Relaxed point defects in InNa5O4 (Pmmn)

Each is one defect in a periodic cell, named by the atoms that it adds and removes. Nearby atoms may have rearranged, and its site needn't be the most stable one. Unless it was free, the lattice is the bulk crystal's, which may come from another functional.

Na in place of one In atom (In7Na41O32, charge -2), loosely relaxed in r2SCAN:
80
Lattice="0 0 -10.9034 7.5732 7.3643 -5.4517 7.5732 -7.3643 -5.4517" pbc="T T T"
Na 14.895 0.049 -20.521
O 11.512 -1.816 -19.034
Na 13.201 1.841 -17.932
Na 10.924 -3.745 -17.714
Na 10.933 0.038 -17.66
Na 10.932 3.644 -17.66
O 13.188 -0.117 -16.731
O 9.463 -3.594 -16.064
O 9.465 0.103 -15.906
O 9.462 3.576 -15.907
Na 7.322 -3.737 -15.07
Na 14.737 -0.095 -15.064
Na 7.184 -0.117 -14.986
Na 11.749 -0.114 -14.992
Na 7.183 3.792 -14.988
In 9.465 1.84 -14.794
Na 9.465 -1.858 -14.719
O 7.496 -5.527 -13.668
O 7.69 1.839 -13.692
O 11.24 1.841 -13.694
O 3.94 -1.87 -13.584
O 7.47 -1.841 -13.498
O 11.468 -1.838 -13.501
O 7.467 5.519 -13.5
Na 5.653 1.841 -12.573
In 5.687 -1.842 -12.425
In 5.685 5.526 -12.424
Na 8.013 -3.82 -12.312
Na 10.944 -3.818 -12.296
Na 3.355 0.053 -12.265
Na 7.975 0.068 -12.204
Na 10.961 0.069 -12.202
Na 7.973 3.612 -12.205
Na 10.961 3.614 -12.203
O 13.256 -0.07 -11.352
O 5.612 -3.565 -11.28
O 5.68 -0.071 -11.349
O 5.676 3.754 -11.35
O 1.893 -0.093 -10.611
O 9.47 -3.751 -10.49
O 9.468 0.102 -10.479
O 9.466 3.577 -10.481
Na 7.163 -3.588 -9.616
Na 4.034 0.049 -9.614
Na 4.032 3.632 -9.613
Na 4.175 -3.571 -9.541
Na 7.042 -0.012 -9.527
Na 11.897 -0.013 -9.525
Na 7.039 3.694 -9.527
Na 1.891 1.839 -9.43
In 9.466 1.84 -9.361
Na 1.893 -1.828 -9.266
Na 9.47 -1.81 -9.266
Na 9.469 5.491 -9.266
O 7.673 -5.522 -8.346
O 3.86 1.84 -8.214
O 7.73 1.841 -8.212
O 11.202 1.84 -8.212
O 7.423 -1.819 -8.14
O 7.426 5.501 -8.137
O 3.895 -1.846 -8.05
Na 5.707 -5.524 -7.128
In 5.678 -1.837 -6.974
Na 5.733 1.84 -7.03
In 5.68 5.523 -6.976
Na 0.43 0.134 -6.851
Na 3.357 0.133 -6.851
Na 8.008 -3.739 -6.822
Na 8 0.034 -6.763
Na 7.999 3.649 -6.764
O 5.681 -3.611 -5.902
O 5.75 -0.116 -5.826
O 5.746 3.802 -5.827
O 1.897 0.065 -5.036
Na 4.204 -0.102 -4.155
Na 4.202 3.78 -4.152
Na 4.323 -3.672 -4.076
In 1.896 1.839 -3.961
O 3.688 1.839 -2.887
Na 0.438 0.065 -1.367

Na in place of one In atom (In7Na41O32, charge -1, atomic moments summing to 0.8 μB), relaxed in r2SCAN:
80
Lattice="0 0 -10.9034 7.5732 7.3643 -5.4517 7.5732 -7.3643 -5.4517" pbc="T T T"
Na 14.843 0.018 -20.498
O 11.495 -1.827 -19.017
Na 13.204 1.845 -17.939
Na 10.944 -3.758 -17.729
Na 10.935 0.052 -17.671
Na 10.935 3.634 -17.67
O 13.209 -0.106 -16.747
O 9.463 -3.633 -16.041
O 9.467 0.083 -15.913
O 9.465 3.59 -15.913
Na 14.737 -0.094 -15.055
Na 7.265 -3.697 -15.044
Na 7.172 -0.095 -14.998
Na 11.761 -0.101 -14.998
Na 7.171 3.775 -15
In 9.465 1.837 -14.815
Na 9.468 -1.847 -14.684
O 7.537 -5.521 -13.667
O 7.694 1.842 -13.703
O 11.239 1.84 -13.708
O 3.925 -1.861 -13.57
O 7.462 -1.842 -13.519
O 11.474 -1.846 -13.518
O 7.457 5.524 -13.522
Na 5.663 1.84 -12.576
In 5.683 -1.841 -12.428
In 5.682 5.526 -12.424
Na 7.993 -3.788 -12.278
Na 10.95 -3.793 -12.271
Na 3.371 0.064 -12.279
Na 7.975 0.075 -12.214
Na 10.957 0.075 -12.217
Na 7.974 3.611 -12.214
Na 10.956 3.607 -12.218
O 5.633 -3.569 -11.292
O 5.672 -0.074 -11.34
O 13.264 -0.073 -11.34
O 5.667 3.757 -11.339
O 1.896 -0.058 -10.592
O 9.468 -3.753 -10.493
O 9.468 0.099 -10.487
O 9.467 3.577 -10.488
Na 7.161 -3.591 -9.603
Na 4.092 0.014 -9.601
Na 4.092 3.663 -9.595
Na 4.185 -3.583 -9.546
Na 7.087 -0.035 -9.541
Na 11.851 -0.032 -9.543
Na 7.086 3.715 -9.541
Na 1.896 1.833 -9.394
In 9.467 1.839 -9.366
Na 9.467 -1.814 -9.271
Na 9.468 5.492 -9.272
Na 1.894 -1.839 -9.238
O 7.685 -5.523 -8.324
O 3.829 1.839 -8.216
O 7.717 1.841 -8.23
O 11.216 1.842 -8.231
O 3.901 -1.838 -8.067
O 7.44 -1.831 -8.116
O 7.441 5.51 -8.117
Na 5.697 -5.524 -7.128
In 5.679 -1.839 -6.977
Na 5.734 1.841 -7.032
In 5.681 5.525 -6.979
Na 7.988 -3.755 -6.826
Na 8.002 0.049 -6.771
Na 0.418 0.107 -6.827
Na 3.375 0.11 -6.822
Na 8.001 3.634 -6.772
O 5.692 -3.608 -5.891
O 5.729 -0.111 -5.841
O 5.725 3.796 -5.843
O 1.895 0.067 -5.042
Na 4.277 -3.653 -4.095
Na 4.201 -0.099 -4.147
Na 4.199 3.777 -4.146
In 1.894 1.839 -3.967
O 3.675 1.839 -2.871
Na 0.418 0.072 -1.373

In in place of one O atom (In9Na40O31, charge +1), loosely relaxed in r2SCAN:
80
Lattice="0 0 -10.9034 7.5732 7.3643 -5.4517 7.5732 -7.3643 -5.4517" pbc="T T T"
Na 14.493 0.023 -20.292
O 11.527 -1.833 -18.982
In 13.268 -1.825 -17.812
Na 10.93 -3.68 -17.677
Na 10.952 0.021 -17.7
Na 11.113 3.228 -17.604
O 13.29 -0.069 -16.716
O 9.468 0.168 -15.957
O 9.465 3.717 -16.048
O 9.467 -3.714 -15.898
Na 7.204 -3.616 -15.022
Na 7.143 -0.009 -15.029
Na 11.788 -0.005 -15.025
Na 7.101 3.875 -14.986
Na 14.78 -0.067 -14.947
In 9.467 1.917 -14.862
Na 9.466 -1.789 -14.711
O 7.709 1.937 -13.768
O 11.219 1.941 -13.76
O 7.71 -5.473 -13.693
O 7.344 -1.782 -13.563
O 11.594 -1.782 -13.564
O 7.456 5.573 -13.484
O 3.687 -1.94 -13.366
Na 5.751 1.941 -12.627
Na 5.76 -5.551 -12.533
In 5.605 -1.83 -12.399
Na 8.009 -3.694 -12.277
Na 10.927 -3.694 -12.278
Na 7.974 0.104 -12.277
Na 10.958 0.102 -12.276
Na 7.978 3.615 -12.196
Na 10.959 3.626 -12.19
Na 3.562 0.573 -12.039
In 1.9 -1.797 -11.943
O 5.674 -0.032 -11.359
O 13.258 -0.032 -11.358
O 5.659 -3.594 -11.326
O 5.707 3.772 -11.29
O 9.469 -3.721 -10.5
O 9.468 0.044 -10.529
O 9.465 3.531 -10.492
Na 7.171 -3.577 -9.605
Na 7.216 -0.138 -9.635
Na 11.719 -0.142 -9.632
Na 4.157 3.747 -9.569
Na 4.258 -3.49 -9.53
In 1.89 1.708 -9.508
Na 7.144 3.667 -9.514
Na 9.469 5.487 -9.483
In 9.467 -5.464 -9.388
Na 4.436 0.02 -9.395
In 9.467 1.781 -9.393
Na 9.469 -1.847 -9.232
Na 1.893 -1.805 -8.944
O 7.668 -5.431 -8.306
O 7.669 1.725 -8.312
O 11.266 1.728 -8.315
O 3.647 1.887 -8.243
O 7.406 -1.831 -8.085
O 3.908 -1.79 -8.034
O 7.68 5.424 -7.909
Na 5.609 -5.423 -7.172
Na 5.602 1.813 -7.088
In 5.67 -1.825 -6.904
In 5.755 5.537 -6.946
Na 8.003 -3.673 -6.775
Na 7.988 0.016 -6.798
Na 0.436 0.156 -6.745
Na 3.347 0.153 -6.747
Na 7.822 3.229 -6.701
Na 7.796 -6.792 -6.588
O 5.699 3.769 -5.877
O 5.656 -3.592 -5.837
O 5.643 -0.065 -5.817
O 1.893 0.117 -4.991
Na 4.22 -3.689 -4.063
Na 4.189 3.788 -4.149
Na 4.156 -0.065 -4.048
O 3.692 1.931 -2.855

In in place of one O atom (In9Na40O31, charge +3), loosely relaxed in r2SCAN:
80
Lattice="0 0 -10.9034 7.5732 7.3643 -5.4517 7.5732 -7.3643 -5.4517" pbc="T T T"
Na 14.354 0.051 -20.337
O 11.627 -1.823 -19.116
Na 10.978 -3.752 -17.8
Na 10.972 0.089 -17.809
Na 10.96 3.664 -17.675
O 13.316 -0.052 -16.9
O 9.47 -3.928 -16.057
O 9.467 0.172 -16.067
O 9.467 3.864 -15.794
Na 7.142 -3.624 -15.135
Na 7.155 -0.06 -15.145
Na 11.776 -0.062 -15.147
Na 14.69 -0.114 -15.041
Na 7.077 3.772 -14.997
In 9.466 1.874 -14.898
Na 9.466 -1.85 -14.848
O 7.68 1.831 -13.853
O 11.252 1.832 -13.856
O 7.678 -5.481 -13.828
O 7.441 -1.841 -13.655
O 11.495 -1.84 -13.655
O 3.911 -1.81 -13.519
O 7.761 5.575 -13.476
Na 5.666 1.818 -12.684
Na 13.263 1.817 -12.684
Na 5.618 -5.431 -12.6
In 5.716 -1.828 -12.467
In 13.217 -1.828 -12.463
In 5.761 5.533 -12.469
Na 8.011 0.045 -12.365
Na 10.921 0.051 -12.366
Na 8.004 -3.691 -12.322
Na 10.932 -3.693 -12.327
Na 3.507 0.102 -12.281
Na 7.899 -6.964 -12.182
Na 7.911 3.289 -12.187
Na 11.021 3.311 -12.206
O 5.677 -3.567 -11.351
O 5.705 -0.053 -11.385
O 13.228 -0.053 -11.381
O 5.752 3.762 -11.44
O 9.468 -3.825 -10.553
O 9.466 0.175 -10.56
O 9.469 3.704 -10.546
Na 7.181 -3.645 -9.655
Na 7.281 -0.039 -9.71
Na 11.652 -0.039 -9.704
Na 4.218 3.746 -9.687
Na 4.287 -3.594 -9.553
Na 7.129 3.822 -9.567
Na 9.465 -1.848 -9.361
In 1.895 -1.558 -9.409
Na 4.59 0.047 -9.433
In 1.897 1.766 -9.398
In 9.468 1.926 -9.421
O 3.69 1.881 -8.377
O 7.702 -5.561 -8.325
O 7.703 1.908 -8.323
O 11.231 1.909 -8.323
O 7.309 -1.821 -8.213
O 7.451 5.552 -8.063
O 3.6 -1.795 -8.021
Na 5.743 1.933 -7.15
In 5.603 -1.832 -7.015
Na 7.957 -3.757 -6.889
Na 7.964 0.09 -6.904
Na 7.972 3.66 -6.767
Na 3.46 0.393 -6.736
Na 1.883 -1.83 -6.346
O 5.612 -3.605 -5.99
O 5.618 -0.051 -5.998
O 5.688 3.796 -5.898
O 1.893 0.013 -5.097
Na 4.179 3.722 -4.211
Na 4.231 -3.543 -4.123
Na 4.239 -0.112 -4.145
In 1.893 1.795 -3.974
Na 1.895 -1.814 -3.571
O 3.658 1.806 -2.876
Na 0.279 0.1 -1.375

In in place of one O atom (In9Na40O31, charge +5), loosely relaxed in r2SCAN:
80
Lattice="0 0 -10.9034 7.5732 7.3643 -5.4517 7.5732 -7.3643 -5.4517" pbc="T T T"
O 11.496 -1.984 -18.871
Na 11.054 0.012 -17.809
Na 13.202 1.847 -17.794
Na 11.043 3.682 -17.787
Na 10.949 -3.774 -17.594
O 13.402 -0.12 -16.835
O 9.592 0.072 -16.002
O 9.582 3.6 -15.995
O 9.302 -3.773 -15.818
Na 11.826 -0.106 -15.163
Na 7.115 -3.254 -15.136
Na 7.115 6.905 -15.146
Na 14.781 -0.044 -15.035
Na 7.184 -0.008 -14.933
In 9.514 1.834 -14.93
Na 7.192 3.681 -14.936
Na 9.507 -1.789 -14.722
Na 9.506 5.461 -14.715
O 11.259 1.837 -13.761
O 7.799 1.836 -13.709
O 11.51 -1.827 -13.566
O 7.508 -1.737 -13.5
O 7.51 5.409 -13.501
O 3.917 -1.697 -13.412
Na 10.681 -0.008 -12.594
Na 10.683 3.685 -12.578
In 13.23 -1.715 -12.461
Na 5.692 1.84 -12.494
In 5.724 -1.748 -12.377
In 5.726 5.431 -12.381
Na 11.025 -3.721 -12.178
Na 8.143 -3.333 -12.057
Na 3.372 0.095 -12.145
Na 8 0.204 -12.116
Na 7.999 3.479 -12.121
O 5.829 -3.558 -11.374
O 13.093 0.191 -11.298
O 5.769 -0.039 -11.214
O 5.768 3.724 -11.217
In 11.849 1.823 -10.61
O 9.99 0.35 -10.492
O 9.943 3.354 -10.487
O 9.586 -3.713 -10.422
O 1.731 0.082 -10.364
Na 11.747 -0.988 -9.88
Na 4.253 -3.598 -9.697
Na 7.204 -3.63 -9.576
Na 4.298 -0.151 -9.509
In 2.153 1.838 -9.514
Na 4.315 3.815 -9.502
Na 7.039 -0.079 -9.375
Na 7.066 3.768 -9.393
In 9.451 1.848 -9.121
Na 9.457 -1.941 -9.011
O 11.522 1.865 -8.487
O 7.742 -5.522 -8.342
O 3.714 1.839 -8.224
O 3.936 -1.864 -8.109
O 7.712 1.839 -8.117
O 7.446 -1.943 -7.985
O 7.455 5.623 -7.999
Na 5.732 -5.53 -7.571
In 5.648 -1.974 -6.99
Na 5.722 1.841 -6.864
Na 8.036 -3.891 -6.81
Na 7.99 -0.061 -6.65
Na 3.45 0.036 -6.725
Na 7.994 3.741 -6.659
Na 0.566 -0.352 -6.613
O 5.508 -3.895 -5.838
O 5.677 -0.305 -5.762
O 5.679 3.995 -5.761
O 2.003 0.046 -4.98
Na 4.178 -2.774 -4.369
Na 4.25 0.061 -3.996
Na 4.261 3.605 -3.99
In 1.951 1.845 -3.942
Na 1.885 -1.744 -3.596
O 3.629 1.839 -2.685
Na 0.469 0.205 -1.362

In in place of one O atom (In9Na40O31, charge +2, atomic moments summing to 0.6 μB), loosely relaxed in r2SCAN:
80
Lattice="0 0 -10.9034 7.5732 7.3643 -5.4517 7.5732 -7.3643 -5.4517" pbc="T T T"
Na 14.437 0.075 -20.356
O 11.622 -1.825 -19.114
Na 10.965 -3.738 -17.786
Na 10.972 0.077 -17.796
Na 10.958 3.649 -17.678
O 13.319 -0.048 -16.902
O 9.468 0.123 -16.063
O 9.465 -3.718 -16.049
O 9.466 3.697 -15.855
Na 7.172 -3.583 -15.133
Na 7.146 -0.078 -15.136
Na 11.788 -0.081 -15.14
Na 14.695 -0.107 -15.049
Na 7.105 3.735 -15.004
In 9.468 1.819 -14.891
Na 9.466 -1.809 -14.801
O 7.7 -5.432 -13.827
O 7.68 1.799 -13.824
O 11.256 1.796 -13.825
O 7.431 -1.822 -13.622
O 11.507 -1.824 -13.624
O 3.912 -1.807 -13.525
O 7.755 5.55 -13.467
Na 5.659 1.819 -12.665
Na 13.275 1.818 -12.655
Na 5.639 -5.43 -12.621
In 5.778 5.535 -12.485
In 5.702 -1.827 -12.444
In 13.232 -1.827 -12.443
Na 8.018 -3.688 -12.336
Na 10.917 -3.693 -12.342
Na 8.001 0.043 -12.343
Na 10.934 0.044 -12.339
Na 3.48 0.108 -12.251
Na 7.924 -6.94 -12.211
Na 7.908 3.305 -12.197
Na 11.026 3.312 -12.206
O 5.694 -0.051 -11.366
O 13.237 -0.054 -11.36
O 5.741 3.77 -11.434
O 5.67 -3.575 -11.344
O 9.469 -3.811 -10.544
O 9.465 0.164 -10.547
O 9.467 3.704 -10.549
Na 7.18 -3.638 -9.654
Na 7.251 -0.041 -9.687
Na 11.679 -0.039 -9.68
Na 4.177 3.772 -9.686
Na 4.262 -3.634 -9.555
In 1.891 1.817 -9.574
Na 7.104 3.827 -9.569
In 1.9 -1.694 -9.51
Na 4.498 0.072 -9.455
In 9.465 1.923 -9.423
Na 9.467 -1.844 -9.34
O 3.655 1.924 -8.376
O 7.697 -5.56 -8.33
O 7.696 1.906 -8.333
O 11.231 1.904 -8.326
O 7.319 -1.821 -8.208
O 7.451 5.558 -8.07
O 3.61 -1.822 -8.009
Na 5.723 1.93 -7.169
In 5.59 -1.83 -7.032
Na 7.964 -3.739 -6.881
Na 7.963 0.085 -6.892
Na 3.445 0.408 -6.764
Na 7.976 3.645 -6.774
Na 1.887 -1.825 -6.371
O 5.618 -3.595 -5.979
O 5.62 -0.051 -5.997
O 5.696 3.786 -5.893
O 1.896 0.018 -5.097
Na 4.183 3.723 -4.209
Na 4.249 -3.545 -4.119
Na 4.239 -0.108 -4.148
In 1.893 1.803 -3.971
Na 1.894 -1.816 -3.577
O 3.662 1.806 -2.88
Na 0.308 0.106 -1.345

In in place of one O atom (In9Na40O31, charge +4, atomic moments summing to 0.5 μB), loosely relaxed in r2SCAN:
80
Lattice="0 0 -10.9034 7.5732 7.3643 -5.4517 7.5732 -7.3643 -5.4517" pbc="T T T"
Na 14.742 -0.332 -20.667
O 11.483 -1.922 -18.848
Na 13.245 1.839 -17.955
Na 10.974 -3.816 -17.647
Na 11.034 0.013 -17.646
Na 11.036 3.669 -17.644
O 13.357 -0.08 -16.827
O 9.401 -3.823 -15.895
O 9.663 0.118 -15.823
O 9.663 3.56 -15.823
Na 7.17 -3.35 -15.216
Na 11.889 -0.212 -15.077
Na 14.853 -0.087 -15.083
Na 7.173 -0.007 -14.885
Na 7.181 3.686 -14.884
Na 9.517 -1.876 -14.768
In 9.434 -5.527 -14.72
In 9.535 1.839 -14.699
O 11.587 -1.944 -13.616
O 7.751 1.839 -13.636
O 7.515 -1.788 -13.513
O 7.514 5.468 -13.513
O 3.912 -1.767 -13.399
O 11.135 1.839 -13.248
Na 10.525 -0.389 -12.513
Na 5.67 1.841 -12.537
Na 10.528 4.068 -12.507
In 5.74 -1.778 -12.37
In 13.253 -1.726 -12.41
In 5.739 5.456 -12.371
Na 11.062 -3.773 -12.231
Na 8.123 -3.529 -12.188
Na 3.406 0.131 -12.195
Na 7.939 0.217 -12.039
Na 7.941 3.464 -12.039
O 5.786 -3.605 -11.375
O 13.012 0.17 -11.356
O 5.754 -0.049 -11.238
O 5.755 3.73 -11.237
In 11.548 1.837 -11.1
O 9.576 -3.705 -10.498
O 9.836 0.305 -10.525
O 9.84 3.368 -10.523
O 1.829 0.136 -10.446
Na 7.278 -3.602 -9.63
Na 4.317 -3.479 -9.622
Na 4.171 0.007 -9.597
Na 4.168 3.672 -9.602
Na 11.847 -0.426 -9.488
Na 1.943 -1.809 -9.316
Na 6.921 -0.078 -9.295
Na 6.918 3.751 -9.291
Na 9.489 -1.843 -9.178
In 9.451 1.835 -9.13
O 11.535 1.836 -8.692
O 7.803 -5.527 -8.417
O 3.699 1.839 -8.251
O 4.014 -1.745 -8.163
O 7.751 1.839 -8.06
O 7.486 -1.938 -7.987
O 7.486 5.612 -7.988
Na 5.841 -5.527 -7.574
In 5.68 -1.96 -6.957
Na 8.167 -3.875 -6.889
Na 5.737 1.838 -6.853
Na 3.488 0.084 -6.778
Na 0.548 -0.154 -6.737
Na 8.041 -0.059 -6.586
Na 8.041 3.739 -6.586
O 5.441 -3.859 -5.905
O 5.764 -0.257 -5.78
O 5.765 3.935 -5.78
O 2.004 0.015 -5.046
Na 4.239 -0.075 -4.061
Na 4.24 3.753 -4.061
Na 4.281 -3.268 -4.032
In 2.008 1.839 -4.043
Na 1.917 -1.85 -3.733
O 3.702 1.84 -2.821
Na 0.601 0.183 -1.444

In in place of one Na atom (In9Na39O32, charge +2), relaxed in r2SCAN:
80
Lattice="0 0 -10.9034 7.5732 7.3643 -5.4517 7.5732 -7.3643 -5.4517" pbc="T T T"
Na 14.69 -0.07 -20.508
O 11.467 -1.842 -18.954
Na 13.25 1.815 -18.025
Na 10.964 -3.732 -17.67
Na 10.961 0.048 -17.671
Na 10.964 3.604 -17.726
O 13.272 -0.084 -16.787
O 9.465 3.526 -15.986
O 9.466 -3.602 -15.783
O 9.469 -0.083 -15.784
Na 14.786 -0.06 -15.065
Na 7.117 3.752 -15.056
Na 6.998 -3.7 -14.986
Na 6.993 0.015 -14.983
Na 11.941 0.019 -14.986
In 9.465 1.852 -14.791
In 9.469 -1.844 -14.64
O 7.687 -5.519 -13.748
O 7.686 1.836 -13.749
O 11.245 1.837 -13.748
O 4.008 -1.842 -13.586
O 7.633 -1.841 -13.595
O 11.302 -1.841 -13.594
O 7.442 5.523 -13.59
Na 5.677 1.868 -12.574
In 5.722 -1.84 -12.423
In 13.213 -1.838 -12.426
In 5.692 5.523 -12.438
Na 3.39 0.077 -12.275
Na 7.998 3.632 -12.252
Na 10.938 3.638 -12.257
Na 7.998 -3.848 -12.18
Na 10.934 -3.838 -12.178
Na 7.999 0.166 -12.179
Na 10.938 0.168 -12.174
O 5.76 -3.596 -11.38
O 5.761 -0.083 -11.38
O 13.174 -0.083 -11.38
O 5.699 3.767 -11.335
O 9.465 -3.765 -10.465
O 9.466 0.081 -10.465
O 1.893 0.156 -10.534
O 9.47 3.583 -10.476
Na 4.237 -3.612 -9.608
Na 4.237 -0.069 -9.608
Na 7.214 3.74 -9.613
Na 7.178 -3.59 -9.546
Na 7.179 -0.092 -9.546
Na 11.753 -0.097 -9.548
Na 4.371 3.666 -9.532
In 9.467 -5.512 -9.361
In 9.468 1.829 -9.359
Na 1.892 -1.841 -9.31
In 1.893 1.829 -9.338
Na 9.466 -1.841 -9.239
O 3.672 1.85 -8.295
O 7.698 -5.508 -8.246
O 7.698 1.829 -8.246
O 11.238 1.824 -8.247
O 3.92 -1.84 -8.141
O 7.357 5.524 -8.133
O 7.468 -1.84 -8.049
Na 5.684 -5.495 -7.125
Na 5.684 1.817 -7.122
In 5.67 -1.839 -6.988
Na 7.975 -3.729 -6.766
Na 0.424 0.048 -6.799
Na 3.365 0.05 -6.803
Na 7.972 0.051 -6.765
Na 7.966 3.608 -6.82
O 5.665 -3.595 -5.884
O 5.664 -0.082 -5.884
O 5.6 3.773 -5.928
O 1.895 0.095 -5.023
Na 4.155 -3.628 -4.162
Na 4.153 -0.057 -4.163
Na 4.178 3.777 -4.098
Na 1.898 -1.842 -3.815
O 3.664 1.857 -2.796
Na 0.394 0.077 -1.368

In in place of one Na atom (In9Na39O32, charge +1, atomic moments summing to 0.6 μB), loosely relaxed in r2SCAN:
80
Lattice="0 0 -10.9034 7.5732 7.3643 -5.4517 7.5732 -7.3643 -5.4517" pbc="T T T"
Na 14.707 -0.068 -20.496
O 11.479 -1.844 -18.964
Na 13.25 1.826 -18.018
Na 10.96 -3.737 -17.674
Na 10.96 0.05 -17.677
Na 10.952 3.59 -17.708
O 13.283 -0.082 -16.793
O 9.467 3.535 -15.957
O 9.467 -3.603 -15.834
O 9.467 -0.081 -15.84
Na 7.006 -3.703 -15
Na 14.78 -0.072 -15.047
Na 7.002 0.015 -14.999
Na 11.928 0.023 -15.002
Na 7.135 3.749 -15.045
In 9.467 -5.5 -14.806
In 9.468 1.816 -14.811
In 9.469 -1.839 -14.632
O 7.69 -5.521 -13.737
O 7.69 1.834 -13.74
O 11.241 1.84 -13.737
O 3.939 -1.843 -13.551
O 7.547 -1.845 -13.625
O 11.391 -1.839 -13.624
O 7.457 5.521 -13.577
Na 5.678 1.852 -12.569
In 5.703 -1.841 -12.444
In 13.233 -1.836 -12.442
In 5.7 5.523 -12.438
Na 3.379 0.088 -12.257
Na 8.002 3.617 -12.251
Na 10.933 3.629 -12.251
Na 7.994 -3.806 -12.202
Na 10.945 -3.794 -12.202
Na 7.995 0.117 -12.202
Na 10.939 0.126 -12.199
O 5.726 -3.592 -11.361
O 5.728 -0.091 -11.362
O 13.207 -0.086 -11.359
O 5.712 3.762 -11.343
O 9.467 -3.764 -10.473
O 1.896 0.149 -10.505
O 9.465 0.081 -10.467
O 9.468 3.588 -10.475
Na 4.224 -3.612 -9.592
Na 7.166 -3.592 -9.56
Na 4.229 -0.066 -9.594
Na 7.166 -0.091 -9.559
Na 11.764 -0.093 -9.559
Na 4.362 3.669 -9.55
Na 7.209 3.754 -9.597
In 9.465 -5.511 -9.364
In 9.466 1.831 -9.363
Na 1.895 -1.84 -9.301
Na 9.465 5.523 -9.253
Na 9.467 -1.842 -9.242
O 7.694 -5.509 -8.253
O 7.694 1.828 -8.252
O 11.24 1.826 -8.257
O 3.672 1.851 -8.286
O 3.908 -1.837 -8.124
O 7.456 -1.842 -8.061
O 7.421 5.524 -8.1
Na 5.682 -5.508 -7.116
Na 5.685 1.835 -7.111
In 5.663 -1.838 -6.983
Na 7.976 -3.731 -6.769
Na 7.974 0.048 -6.769
Na 0.426 0.056 -6.798
Na 3.359 0.064 -6.798
Na 7.985 3.599 -6.802
O 5.651 -3.598 -5.888
O 5.649 -0.077 -5.888
O 5.634 3.779 -5.906
O 1.893 0.094 -5.022
Na 4.152 -3.609 -4.145
Na 4.151 -0.074 -4.143
Na 4.19 3.772 -4.108
O 3.665 1.854 -2.805
Na 0.412 0.087 -1.35
